Relaxed point defects in InP (P63mc)

Each is one defect in a periodic cell, named by the atoms that it adds and removes. Nearby atoms may have rearranged, and its site needn't be the most stable one. Unless it was free, the lattice is the bulk crystal's, which may come from another functional.

Ni in place of one In atom (In23NiP24, charge -3), loosely relaxed in r2SCAN:
48
Lattice="8.3403 0 -6.8422 -4.1702 7.2229 -6.8422 4.1702 7.2229 6.8422" pbc="T T T"
In 4.191 4.837 -10.284
In 6.156 8.495 -10.299
P 4.16 4.777 -7.707
P 2.028 8.408 -7.714
P 6.217 8.379 -7.705
In 6.348 5.903 -6.909
In 2.065 5.986 -6.862
In -2.136 6.161 -6.881
In 8.295 9.628 -6.866
Ni 8.295 2.375 -6.815
In 4.125 9.597 -6.841
P 8.351 2.405 -4.609
P 4.184 2.391 -4.289
P -2.056 6.045 -4.285
P 2.086 6.01 -4.282
P 6.291 6.002 -4.307
P -0.016 9.637 -4.299
P 4.177 9.636 -4.267
P 8.368 9.634 -4.287
P 6.268 13.267 -4.3
In 6.373 1.275 -3.467
In 8.368 4.686 -3.467
In 4.201 4.806 -3.441
In 2.068 8.43 -3.432
In 6.283 8.408 -3.437
In 4.19 12.07 -3.427
In 2.09 1.246 -3.291
In -0.002 4.804 -3.305
In 10.463 8.433 -3.304
P 4.126 4.793 -0.862
P 8.325 4.792 -0.872
P 2.029 8.376 -0.865
P 6.241 8.412 -0.868
P 4.11 12.038 -0.858
P -0.028 12.052 -0.863
P -0.02 4.429 -0.761
P 10.687 8.582 -0.752
P 1.749 1.383 -0.744
In 4.015 2.332 -0.057
In 10.392 6.136 -0.065
In 1.935 5.904 -0.038
In 6.221 5.986 -0.016
In 8.426 9.541 -0.045
In 4.121 9.601 -0.009
P 4.18 9.639 2.541
P 2.072 6.036 2.557
P 6.266 6.062 2.565
In 4.174 4.83 3.402

Ni in place of one In atom (In23NiP24, charge -2, atomic moments summing to 0.9 μB), relaxed in r2SCAN:
48
Lattice="8.3403 0 -6.8422 -4.1702 7.2229 -6.8422 4.1702 7.2229 6.8422" pbc="T T T"
In 4.196 4.839 -10.277
In 6.181 8.474 -10.276
P 4.162 4.8 -7.703
P 2.032 8.438 -7.699
P 6.231 8.403 -7.69
In 4.286 2.364 -6.868
In 6.319 5.947 -6.884
In 2.068 6.005 -6.86
In -2.111 6.107 -6.876
In 8.325 9.619 -6.851
Ni 8.355 2.415 -6.79
In 4.145 9.633 -6.84
P 8.354 2.412 -4.503
P 4.186 2.4 -4.282
P -2.061 6.046 -4.29
P 2.088 6.011 -4.284
P 6.289 6.012 -4.293
P -0.017 9.63 -4.296
P 4.182 9.637 -4.266
P 8.381 9.635 -4.274
P 6.278 13.277 -4.294
In 6.343 1.266 -3.445
In 8.362 4.723 -3.439
In 4.197 4.815 -3.434
In 2.074 8.426 -3.432
In 6.293 8.418 -3.43
In 4.194 12.07 -3.435
In 2.092 1.228 -3.331
In -0.002 4.815 -3.337
P 4.132 4.798 -0.857
P 8.354 4.837 -0.854
P 2.059 8.369 -0.862
P 6.289 8.424 -0.86
P -0.007 12.034 -0.862
P 4.137 12.032 -0.869
P 1.801 1.305 -0.788
P -0.048 4.521 -0.795
P 10.698 8.58 -0.779
In 4.02 2.35 -0.041
In 1.96 5.915 -0.019
In 6.233 6 -0.011
In 10.45 6.133 -0.042
In 4.161 9.604 -0.014
P 4.197 9.648 2.538
P 2.074 6.036 2.566
P 6.262 6.045 2.562
In 4.171 4.821 3.404
In 2.147 8.443 3.507

Ni in place of one In atom (In23NiP24, atomic moments summing to 2.2 μB), relaxed in r2SCAN:
48
Lattice="8.3403 0 -6.8422 -4.1702 7.2229 -6.8422 4.1702 7.2229 6.8422" pbc="T T T"
In 4.181 4.825 -10.271
P 4.143 4.798 -7.701
P 2.048 8.44 -7.726
P 6.239 8.394 -7.722
In 6.275 5.945 -6.878
In 2.061 6.017 -6.85
In 8.331 9.609 -6.851
In 4.219 2.39 -6.829
Ni 8.311 2.396 -6.831
In -2.129 6.076 -6.832
In 4.156 9.624 -6.839
P 8.356 2.408 -4.524
P 4.165 2.408 -4.254
P -2.058 6.021 -4.256
P 2.08 6.014 -4.273
P 6.275 6.023 -4.306
P 0.012 9.636 -4.297
P 4.182 9.641 -4.274
P 8.373 9.63 -4.273
P 6.27 13.257 -4.3
In 6.305 1.234 -3.47
In 8.358 4.776 -3.473
In -2.103 8.455 -3.465
In 0.018 4.784 -3.364
In 4.192 4.83 -3.433
In 2.093 8.424 -3.426
In 6.285 8.429 -3.433
In 0.017 12.039 -3.424
In 4.185 12.063 -3.425
In 2.065 1.229 -3.349
P 4.163 4.818 -0.864
P 8.344 4.818 -0.889
P 2.066 8.373 -0.86
P 6.279 8.423 -0.867
P -0.006 12.027 -0.854
P 4.129 12.058 -0.861
P 1.849 1.329 -0.76
P -0.004 4.555 -0.776
P 10.609 8.541 -0.776
In 4.092 2.405 -0.023
In 2.042 5.95 0.008
In 6.253 6.015 0.005
In 10.441 6.067 -0.029
In 4.16 9.619 -0.025
P 4.186 9.637 2.535
P 2.1 6.038 2.58
P 6.263 6.047 2.578
In 2.132 8.45 3.475

Ni in place of one In atom (In23NiP24, charge +2, atomic moments summing to 0.8 μB), loosely relaxed in r2SCAN:
48
Lattice="8.3403 0 -6.8422 -4.1702 7.2229 -6.8422 4.1702 7.2229 6.8422" pbc="T T T"
In 4.192 4.832 -10.264
In 6.19 8.496 -10.309
P 2.151 8.427 -7.783
P 4.161 4.852 -7.69
P 6.235 8.375 -7.725
In 2.039 6.04 -6.817
In 6.306 5.965 -6.814
In 8.333 9.489 -6.803
In 4.227 9.654 -6.807
In 6.36 13.152 -6.808
Ni 8.295 2.49 -6.701
In 0.411 9.857 -6.719
In 3.708 2.655 -6.61
P 8.391 2.586 -4.493
P 2.074 6.052 -4.254
P 6.281 6.066 -4.261
P 0.024 9.632 -4.26
P 4.189 9.698 -4.251
P 6.3 13.295 -4.278
P -2.068 6.063 -4.221
P 8.402 9.636 -4.224
P 4.146 2.433 -4.148
In 6.384 1.29 -3.546
In 4.191 4.904 -3.425
In 8.356 4.867 -3.367
In 2.125 8.443 -3.403
In 6.287 8.473 -3.449
In 0.017 12.047 -3.402
In 4.188 12.127 -3.437
In 0.012 4.853 -3.297
P 11.451 8.165 -1.088
P 1.063 0.94 -1.004
P 4.148 4.872 -0.864
P 2.055 8.309 -0.857
P 6.199 8.418 -0.889
P 0.003 11.843 -0.85
P 4.111 12.118 -0.882
P 8.358 4.873 -0.814
P -0.031 4.532 -0.732
In 4.076 9.66 -0.111
In 6.255 6.048 0.045
In 1.987 5.912 0.069
In 1.973 13.13 0.087
P 4.211 9.785 2.421
P 2.111 6.041 2.614
P 6.245 6.065 2.591
In 2.238 8.493 3.29
In 6.138 8.486 3.384
